Computed properties of La2YCl3 (C2/m)

La2YCl3 was built from YB (R-3m; itself a constructed crystal) by replacing B by Cl, then replacing 66.7% of the Y by La in an ordered pattern.

Method
Our DFT code relaxed the cell in rVV10, with our DFT code's soft PAW datasets, plane waves to 420 eV, Gaussian smearing of 0.1 eV. A copy was also relaxed with the hybrid HSE06+D3(BJ) (our DFT code).

Computing times, on virtual CPUs of a shared AMD EPYC server
Method | k-points | One run
rVV10 (our DFT code) | 6×6×3 | 80 s on 1 CPU
r2SCAN+D3(BJ) (our DFT code) | 6×6×3 | 95 s on 1 CPU
HSE12s (our DFT code) | 6×6×3 | 4.3 min on 6 CPUs
HSE06+D3(BJ) (our DFT code) | 6×6×3 | 3.5 min on 12 CPUs
One run is the wall time to compute the 12-atom cell from scratch, at fixed geometry with those k-points, plus any analysis of its bands, orbitals and charges, which differs between methods.

HSE06+D3(BJ) (our DFT code): In tests on layered crystals, this functional made a layer's own lattice about 1% too small, and put the layers about 3% too close. HSE06+D3(BJ) tends to make a metal's bands too wide and its moments too large, so a GGA is often nearer to measurement. The density of states is a broadened average over interpolated bands, and can be 20% or more from the value at the Fermi level itself. The geometry comes from the rVV10 functional, which tends to make lattice constants too large, by up to about 3%.

Structure
The crystal is monoclinic (C2/m). Its primitive cell in fractional coordinates:
a, b, c = 6.763, 6.805, 9.43 Å; α, β, γ = 101.34°, 84.33°, 120.2°
Cl 0.9976 0.6185 0.8473
Cl 0.3358 0.2876 0.8473
Cl 0.6667 0.9658 0.8475
Cl 0.6667 0.7009 0.1525
Cl 0.9976 0.3791 0.1527
Cl 0.3358 0.0482 0.1527
La 0.9901 0.8826 0.6436
La 0.3432 0.5591 0.6436
La 0.9901 0.1075 0.3564
La 0.3432 0.7841 0.3564
Y 0.6667 0.2409 0.6745
Y 0.6667 0.4258 0.3255

Properties
Formation energy (eV/atom): rVV10 gives −1.612, HSE06+D3(BJ) gives −1.683
Volume per atom (Å³): rVV10 gives 30.65, HSE06+D3(BJ) gives 28.71
Bulk modulus (GPa): rVV10 gives 24
Density of states within 0.4 eV of E_F (states/eV per atom): rVV10 gives 0.84, HSE06+D3(BJ) gives 0.47

It has no band gap in rVV10, and the states at the Fermi level are mainly La d and Y d. It has none in HSE12s or HSE06+D3(BJ) either. LDA in the program GPAW has no result, as it didn't converge within the allowed steps.

Stability
At 0 K, rVV10 finds no imaginary vibration at the zone centre. Its rVV10 energy of mixing from YCl and LaCl in the R-3m structure is −17 meV/atom.